Relaxed structures from a DFT study of the aqueous cleavage of the Si-N bond of Si(NHSiH3)2F-NHSiH3 (a cluster model of silicon nitride) by F⁻ with NH4⁺; 3 further explicit waters, its parts already together

They can include metastable forms and fragments. Learned potentials proposed many of the starting structures.

The reactants' complex (2 F, 22 H, 4 N, 3 O and 4 Si atoms, singlet), relaxed in B3LYP-D4 in a continuum of water:
35
pbc="F F F"
F -1.446 -1.584 0.355
Si -1.078 0.014 0.369
N -0.367 0.457 -1.105
Si -1.152 1.16 -2.476
N -2.608 0.746 0.581
Si -2.946 2.391 1.006
N 0.03 0.262 1.642
Si -0.265 0.104 3.342
F 2.481 -0.055 -1.294
N 2.215 -1.921 0.56
O 2.478 1.722 0.651
O 1.627 -1.841 -3.019
O 0.386 -3.375 -1.089
H 0.644 0.286 -1.212
H -0.155 1.243 -3.572
H -1.667 2.526 -2.193
H -2.309 0.347 -2.934
H -3.419 0.137 0.454
H -1.655 3.119 0.99
H -3.884 3.016 0.04
H -3.548 2.507 2.36
H 0.861 0.816 1.379
H -1.4 -0.832 3.524
H -0.615 1.399 3.984
H 0.939 -0.431 4.027
H 1.603 -2.625 0.092
H 2.439 -1.172 -0.155
H 1.695 -1.489 1.333
H 3.066 -2.363 0.918
H 2.517 1.114 -0.133
H 2.176 2.57 0.295
H 1.97 -1.117 -2.431
H 1.059 -1.396 -3.666
H -0.396 -2.893 -0.774
H 0.726 -2.842 -1.849

The products' complex (2 F, 22 H, 4 N, 3 O and 4 Si atoms, singlet), relaxed in B3LYP-D4 in a continuum of water:
35
pbc="F F F"
F 0.874 -0.919 0.05
Si 0.943 0.814 -0.233
N 2.37 0.637 -1.204
Si 3.277 1.891 -1.956
N 0.986 1.109 1.477
Si 0.975 2.633 2.275
N -1.537 -1.43 1.818
Si -2.237 0.01 2.506
F 0.953 2.537 -0.527
N -1.469 -1.652 -2.178
O 1.068 -2.97 -1.717
O -0.569 0.684 -0.993
O -3.148 -2.639 -0.123
H 2.738 -0.306 -1.309
H 4.438 1.25 -2.633
H 3.819 2.895 -1.002
H 2.52 2.642 -2.994
H -4.028 -2.235 -0.088
H 2.136 3.5 1.939
H -0.254 3.43 2.013
H 1.032 2.369 3.739
H 1.156 -2.244 -1.063
H -3.515 -0.396 3.146
H -1.41 0.684 3.542
H -2.51 0.971 1.415
H -2.628 -2.193 0.607
H -0.629 -2.26 -2.219
H 1.053 0.292 2.08
H -1.882 -1.553 -3.11
H 1.772 -2.811 -2.364
H -0.904 1.53 -1.322
H -0.682 -1.296 1.268
H -1.374 -2.192 2.48
H -2.166 -2.062 -1.515
H -1.168 -0.718 -1.806

An intermediate (2 F, 22 H, 4 N, 3 O and 4 Si atoms, singlet), relaxed in B3LYP-D4 in a continuum of water:
35
pbc="F F F"
F -0.824 0.777 -1.649
Si -1.062 0.742 0.098
N 0.377 1.687 0.349
Si 1.098 2.094 1.855
N -2.626 1.487 -0.075
Si -3.683 1.997 1.181
N -0.915 -1.018 0.099
Si -1.611 -2.044 1.313
F -1.306 0.684 1.842
N 1.479 -0.196 -2.823
O 1.857 -1.575 0.359
O 3.409 0.388 -0.791
O 1.627 -2.944 -2.036
H 0.897 1.96 -0.482
H 1.483 0.917 2.681
H 2.347 2.85 1.56
H 0.253 2.966 2.714
H -2.919 1.705 -1.025
H -3.08 2.992 2.11
H -4.212 0.89 2.021
H -4.853 2.654 0.534
H -0.921 -1.433 -0.833
H -1.609 -3.429 0.766
H -3.013 -1.709 1.671
H -0.809 -2.053 2.561
H 2.26 0.154 -2.228
H 0.586 0.205 -2.473
H 1.627 0.066 -3.802
H 1.451 -1.233 -2.723
H 2.037 -1.924 1.244
H 0.899 -1.302 0.362
H 2.935 -0.304 -0.27
H 4.285 0.014 -0.969
H 0.797 -3.444 -2.029
H 1.737 -2.62 -1.112

An intermediate (2 F, 22 H, 4 N, 3 O and 4 Si atoms, singlet), relaxed in B3LYP-D4 in a continuum of water:
35
pbc="F F F"
F 0.562 1.334 -1.916
Si -0.637 0.287 -1.292
N -1.561 1.611 -0.651
Si -3.18 1.501 -0.028
N -0.819 -0.531 -2.799
Si -1.944 -1.784 -3.192
N 0.665 -0.429 -0.161
Si 1.557 -1.872 -0.787
F -1.754 -0.827 -0.563
N 3.209 -0.429 2.788
O -0.063 2.19 1.904
O 2.45 1.472 1.027
O -0.422 -0.494 2.55
H -1.29 2.531 -0.998
H -3.656 2.896 0.167
H -3.223 0.812 1.285
H -4.132 0.818 -0.941
H -0.265 -0.171 -3.575
H -3.36 -1.396 -2.965
H -1.703 -3.047 -2.45
H -1.779 -2.072 -4.642
H 3.197 2.002 0.714
H 0.573 -2.943 -1.024
H 2.248 -1.459 -2.022
H 2.524 -2.258 0.261
H 3.85 -0.169 3.542
H 1.361 0.31 0.078
H 3.62 -1.238 2.317
H 2.348 -0.757 3.232
H -0.351 0.486 2.449
H -0.567 2.086 1.07
H 2.82 0.803 1.696
H 0.875 2.072 1.623
H -1.375 -0.671 2.548
H 0.223 -0.662 0.754
